Relaxed structures from a DFT study of the aqueous equilibrium [TiF2(OH)2(H2O)2] ⇌ [TiF2(OH)3(H2O)]⁻ + H⁺

They can include metastable forms and fragments. Learned potentials proposed many of the starting structures.

A dissolved species (2 F, 6 H, 4 O and 1 Ti atoms, singlet), relaxed in B3LYP-D4 in a continuum of water:
13
pbc="F F F"
Ti -0.426 0.451 0.354
F -0.511 -1.129 1.328
F 0.206 1.444 -1.081
O 1.766 -0.186 0.332
O -2.201 0.786 0.183
O -0.045 1.608 1.699
O -0.574 -1.08 -1.324
H 2.237 -0.033 -0.503
H 1.924 -1.117 0.558
H -2.805 0.377 -0.457
H 0.83 1.772 2.087
H -0.031 -0.898 -2.108
H -0.371 -1.995 -1.067

A dissolved species (2 F, 4 H, 3 O and 1 Ti atoms, singlet), relaxed in B3LYP-D4 in a continuum of water:
10
pbc="F F F"
Ti -0.002 -0.839 0.235
F -0.132 -1.649 -1.393
F 0.071 -2.397 1.166
O -1.431 -0.142 1.105
O -0.256 0.941 -1.058
O 1.631 -0.195 0.679
H -0.232 1.807 -0.619
H -1.854 0.715 0.934
H 0.367 1.008 -1.802
H 1.838 0.751 0.752

A dissolved species (2 F, 2 H, 2 O and 1 Ti atoms, singlet), relaxed in B3LYP-D4 in a continuum of water:
7
pbc="F F F"
Ti 0.161 -0.494 0.04
F 1.396 -1.414 0.959
F -0.651 -1.572 -1.145
O 0.974 0.845 -0.808
O -1.073 0.131 1.174
H 0.614 1.467 -1.463
H -1.421 1.037 1.244

A dissolved species (2 F, 6 H, 4 O and 1 Ti atoms, singlet), relaxed in B3LYP-D4 in a continuum of water:
13
pbc="F F F"
Ti 0.146 -0.797 -0.269
F 0.647 -1.55 -1.857
F -1.678 -1.025 -0.532
O -0.696 0.443 1.403
O 1.677 0.147 0.085
O 0.373 -2.235 0.83
O -0.384 1.093 -1.512
H 1.797 1.075 0.335
H 1.178 -2.348 1.362
H -1.627 0.695 1.297
H -0.222 1.259 1.63
H 0.109 1.898 -1.287
H -1.321 1.344 -1.485

A dissolved species (2 F, 6 H, 4 O and 1 Ti atoms, singlet), relaxed in B3LYP-D4 in a continuum of water:
13
pbc="F F F"
Ti 0.562 -0.951 0.134
F 1.879 -0.696 1.42
F -0.391 -2.255 1.052
O -0.608 0.619 1.539
O 1.326 -1.775 -1.076
O -1.28 -0.642 -0.996
O 1.113 0.969 -0.735
H -0.023 1.108 2.14
H -1.171 1.295 1.13
H -2.037 -0.229 -0.547
H -1.198 -0.186 -1.85
H 1.248 0.991 -1.697
H 0.581 1.752 -0.515

A dissolved species (2 F, 4 H, 3 O and 1 Ti atoms, singlet), relaxed in B3LYP-D4 in a continuum of water:
10
pbc="F F F"
Ti 0.471 0.099 0.829
F 2.057 1.043 0.803
F -0.377 1.154 2.094
O 0.738 -1.353 1.547
O 0.96 -0.446 -1.182
O -1.49 -0.006 -0.012
H -2.184 0.585 0.325
H 0.964 0.252 -1.86
H -1.646 -0.118 -0.964
H 0.508 -1.209 -1.58

A dissolved species with 12 outer waters (2 F, 30 H, 16 O and 1 Ti atoms, singlet), relaxed in B3LYP-D4 in a continuum of water:
49
pbc="F F F"
Ti -1.503 1.315 0.223
F -1.88 -0.224 1.292
F -0.723 2.335 -1.154
O 0.623 0.217 0.119
O -3.187 1.927 0.165
O -0.824 2.317 1.575
O -1.867 -0.058 -1.423
H 1.08 0.299 -0.755
H 0.583 -0.757 0.296
H -3.967 1.368 -0.123
H 0.144 2.347 1.779
H -1.359 0.102 -2.264
H -1.84 -1.037 -1.268
O 3.168 1.403 4.069
H 2.609 0.85 4.639
H 3.974 0.879 3.941
O -0.428 0.342 -3.66
H 0.479 0.334 -3.267
H -0.455 -0.418 -4.261
O -5.199 0.279 -0.518
H -4.804 -0.573 -0.202
H -5.257 0.188 -1.481
O -0.696 -1.906 3.051
H -1.147 -1.197 2.543
H -0.105 -1.441 3.663
O 3.172 2.78 -2.385
H 4.078 2.771 -2.043
H 2.629 3.213 -1.674
O 0.437 -2.467 0.604
H 0.155 -2.431 1.547
H 1.256 -3.015 0.564
O -1.745 -2.733 -0.974
H -1.581 -3.291 -1.748
H -0.918 -2.767 -0.425
O 1.927 0.387 -2.287
H 2.452 1.23 -2.355
H 2.56 -0.333 -2.428
O -3.928 -1.895 0.6
H -3.284 -1.292 1.026
H -3.356 -2.372 -0.036
O 1.895 2.072 1.709
H 2.358 1.804 2.536
H 1.655 1.247 1.231
O 1.517 3.791 -0.483
H 1.768 3.323 0.341
H 0.686 3.347 -0.752
O 2.738 -3.982 0.47
H 3.471 -3.498 0.056
H 2.637 -4.779 -0.075

A dissolved species with 12 outer waters (2 F, 30 H, 16 O and 1 Ti atoms, singlet), relaxed in B3LYP-D4 in a continuum of water:
49
pbc="F F F"
Ti 0.209 1.502 0.796
F -0.171 -0.071 1.746
F 0.989 2.519 -0.538
O 2.288 0.473 0.688
O -1.516 2.043 0.552
O 0.73 2.485 2.22
O -0.048 0.084 -1.028
H 2.571 0.478 -0.256
H 2.233 -0.487 0.932
H -1.844 2.117 -0.379
H 1.666 2.466 2.544
H 0.8 0.102 -1.539
H -0.179 -0.868 -0.786
O -0.166 -2.529 -0.297
H -0.039 -3.175 -1.008
H 0.679 -2.524 0.223
O -4.402 0.333 -1.692
H -4.477 -0.53 -2.127
H -4.13 0.13 -0.759
O 2.447 0.331 -2.088
H 2.361 1.101 -2.712
H 2.858 -0.385 -2.594
O 3.414 2.105 2.648
H 3.657 1.597 3.437
H 3.241 1.433 1.952
O 2.067 2.477 -3.688
H 1.1 2.63 -3.839
H 2.452 2.394 -4.573
O 2.101 -2.21 1.188
H 1.88 -2.528 2.106
H 2.891 -2.705 0.921
O -0.612 2.976 -4.063
H -0.91 2.703 -4.944
H -1.196 2.49 -3.43
O -3.513 -0.028 0.875
H -2.762 0.601 0.883
H -3.117 -0.922 0.985
O 1.298 -3.098 3.605
H 0.394 -2.689 3.65
H 1.778 -2.735 4.365
O -2.457 -2.604 1.195
H -1.653 -2.677 0.623
H -3.023 -3.353 0.958
O -2.026 1.649 -2.139
H -1.368 0.959 -1.892
H -2.899 1.188 -2.127
O -1.125 -1.853 3.528
H -0.782 -1.092 3.013
H -1.688 -2.305 2.862

A dissolved species (2 F, 3 H, 3 O and 1 Ti atoms, charge -1, singlet), relaxed in B3LYP-D4 in a continuum of water:
9
pbc="F F F"
Ti 0.127 -0.26 0.035
F 0.943 -1.923 0.252
F -0.695 1.419 -0.189
O 1.768 0.584 0.342
O -1.014 -0.632 1.47
O -0.372 -0.734 -1.705
H -1.658 0.057 1.697
H 1.766 1.553 0.306
H -0.864 -0.065 -2.207

A dissolved species (2 F, 1 H, 2 O and 1 Ti atoms, charge -1, singlet), relaxed in B3LYP-D4 in a continuum of water:
6
pbc="F F F"
Ti 0.411 -0.073 -0.047
F 0.878 -1.243 -1.403
F 1.322 -0.543 1.494
O 0.822 1.48 -0.485
O -1.418 -0.19 0.262
H -2.014 0.569 0.178

A dissolved species (2 F, 5 H, 4 O and 1 Ti atoms, charge -1, singlet), relaxed in B3LYP-D4 in a continuum of water:
12
pbc="F F F"
Ti -0.353 0.096 -0.509
F 0.984 -0.915 -1.406
F -1.626 -1.204 -1.022
O 1.068 1.114 0.251
O -0.851 1.246 -1.881
O -1.458 0.661 0.919
O 0.237 -1.671 1.132
H 1.952 0.927 -0.098
H -0.416 2.111 -1.936
H -1.055 1.01 1.727
H 0.457 -1.295 1.999
H 1.061 -2.081 0.825

A dissolved species (2 F, 1 H, 2 O and 1 Ti atoms, charge -1, singlet), relaxed in B3LYP-D4 in a continuum of water:
6
pbc="F F F"
Ti 0.029 0.334 0.269
F -1.606 1.12 -0.08
F 1.339 1.285 -0.621
O 0.036 -1.457 -0.266
O 0.33 0.344 1.907
H -0.127 -1.626 -1.209

A dissolved species (2 F, 5 H, 4 O and 1 Ti atoms, charge -1, singlet), relaxed in B3LYP-D4 in a continuum of water:
12
pbc="F F F"
Ti -0.453 -0.395 -0.133
F -2.159 0.439 -0.125
F -0.244 0.349 -1.876
O -0.388 -0.524 1.745
O -1.146 -2.064 -0.536
O 1.415 -0.778 -0.232
O 0.227 1.923 0.397
H 0.107 0.11 2.285
H -0.536 -2.811 -0.647
H 1.82 -0.61 -1.096
H 0.196 2.417 -0.439
H 1.162 1.945 0.656

A dissolved species (2 F, 5 H, 4 O and 1 Ti atoms, charge -1, singlet), relaxed in B3LYP-D4 in a continuum of water:
12
pbc="F F F"
Ti -0.234 -0.16 0.435
F 0.982 -1.507 -0.05
F -1.21 1.442 0.523
O -1.049 -1.041 1.846
O 0.879 1.048 -1.444
O -1.336 -0.731 -1.024
O 1.162 0.726 1.408
H 1.823 1.177 -1.261
H -1.822 -1.594 1.647
H -2.067 -0.146 -1.272
H 0.854 0.514 -2.254
H 2.017 0.271 1.447

A dissolved species with 12 outer waters (2 F, 27 H, 15 O and 1 Ti atoms, charge -1, singlet), relaxed in B3LYP-D4 in a continuum of water:
45
pbc="F F F"
Ti 0.513 -1.163 -0.224
F 0.943 -2.814 0.485
F 0.216 0.629 -1
O 2.151 -0.478 0.398
O -0.986 -0.973 0.807
O 0.282 -1.854 -1.926
H -1.655 -0.239 0.706
H 2.365 0.445 0.145
H -0.195 -1.328 -2.617
O -1.234 -0.571 -3.857
H -1.758 0.069 -3.334
H -1.827 -1.34 -4.039
O -1.11 -4.155 -2.328
H -0.518 -4.825 -2.699
H -0.53 -3.375 -2.135
O 1.451 2.714 2.457
H 1.896 3.359 3.027
H 1.738 1.818 2.779
O -2.124 1.437 -1.998
H -2.068 2.321 -2.392
H -1.217 1.241 -1.67
O -1.267 2.364 2.688
H -0.311 2.604 2.603
H -1.664 3.056 3.236
O 2.206 2.354 -0.204
H 1.969 2.585 0.722
H 1.378 1.996 -0.578
O -0.699 -0.312 3.49
H -0.813 -0.689 2.587
H -0.985 0.619 3.374
O -2.707 -2.879 -4.171
H -2.158 -3.429 -3.559
H -2.609 -3.293 -5.042
O 3.834 -1.106 4.728
H 4.17 -0.408 5.31
H 3.172 -0.652 4.152
O -2.75 1.049 0.729
H -2.248 1.657 1.317
H -2.646 1.388 -0.184
O 1.993 0.122 3.089
H 1.056 -0.097 3.322
H 2.087 -0.177 2.151
O 1.184 0.975 -3.646
H 1.01 0.926 -2.688
H 0.464 0.429 -4.011

A dissolved species with 12 outer waters (2 F, 27 H, 15 O and 1 Ti atoms, charge -1, singlet), relaxed in B3LYP-D4 in a continuum of water:
45
pbc="F F F"
Ti 0.839 -1.109 -0.494
F 1.889 -2.483 0.167
F -0.417 0.273 -1.037
O 2.11 0.179 -0.157
O -0.477 -1.583 0.798
O 0.809 -1.802 -2.196
H -1.3 -1.046 0.761
H 2.011 1.107 -0.505
H 0.473 -1.263 -2.964
O -0.009 -0.469 3.321
H -0.123 -0.967 2.478
H -0.629 0.286 3.225
O -2.618 0.27 0.573
H -2.331 0.85 1.315
H -2.01 0.502 -0.155
O -0.283 -0.44 -4.284
H -0.266 0.497 -4.001
H -1.191 -0.76 -4.065
O -2.661 -1.572 -3.417
H -2.262 -2.382 -3.009
H -3.269 -1.901 -4.096
O -1.481 -4.087 0.426
H -1.116 -3.187 0.632
H -2.37 -4.091 0.812
O -1.57 1.784 2.658
H -0.841 2.355 2.311
H -2.098 2.35 3.242
O 0.652 3.073 1.647
H 1.273 2.393 2.02
H 0.878 3.904 2.092
O 2.181 0.966 2.479
H 2.259 0.617 1.558
H 1.452 0.424 2.873
O -1.268 -3.673 -2.329
H -1.447 -3.88 -1.382
H -0.46 -3.112 -2.292
O 1.804 2.777 -0.913
H 1.31 3.015 -0.097
H 1.138 2.741 -1.63
O 4.532 0.786 3.898
H 4.559 1.579 4.454
H 3.684 0.862 3.397
O -0.119 2.095 -2.915
H -0.897 2.666 -3.002
H -0.342 1.457 -2.196

A dissolved species with 12 outer waters (2 F, 29 H, 16 O and 1 Ti atoms, charge -1, singlet), relaxed in B3LYP-D4 in a continuum of water:
48
pbc="F F F"
Ti -0.14 0.583 0.332
F 0.869 -0.678 -0.879
F -1.534 -0.699 0.158
O 1.623 1.318 0.698
O -0.704 1.688 -1.005
O -0.813 1.431 1.783
O 0.535 -1.17 1.991
H 2.339 1.055 0.087
H -0.634 2.679 -0.915
H -0.522 1.418 2.732
H 1.345 -0.841 2.436
H 0.787 -1.984 1.499
O 1.541 3.954 1.18
H 1.635 2.976 1.009
H 2.401 4.338 0.953
O -4.171 -0.517 -2.8
H -4.559 -0.92 -3.591
H -3.776 -1.274 -2.29
O 0.035 1.242 4.378
H 0.958 1.033 4.115
H -0.39 0.362 4.488
O 0.993 -3.166 0.128
H 1.004 -2.355 -0.425
H 1.883 -3.541 0.046
O 3.405 0.142 -1.265
H 4.033 -0.467 -0.848
H 2.547 -0.334 -1.254
O -2.949 -2.45 -1.319
H -2.29 -2.873 -1.92
H -2.415 -1.851 -0.752
O -1.163 -1.277 4.152
H -0.594 -1.373 3.35
H -0.886 -1.991 4.745
O -1.06 -3.485 -3.06
H -0.61 -2.62 -3.252
H -0.407 -3.997 -2.559
O 2.414 0.533 3.121
H 2.239 0.924 2.219
H 3.371 0.567 3.258
O 0.106 -1.057 -3.462
H -0.619 -0.388 -3.543
H 0.439 -0.913 -2.551
O -1.843 0.89 -3.391
H -2.69 0.428 -3.187
H -1.503 1.21 -2.522
O -0.445 4.346 -0.641
H -0.094 4.791 -1.427
H 0.311 4.314 0.001
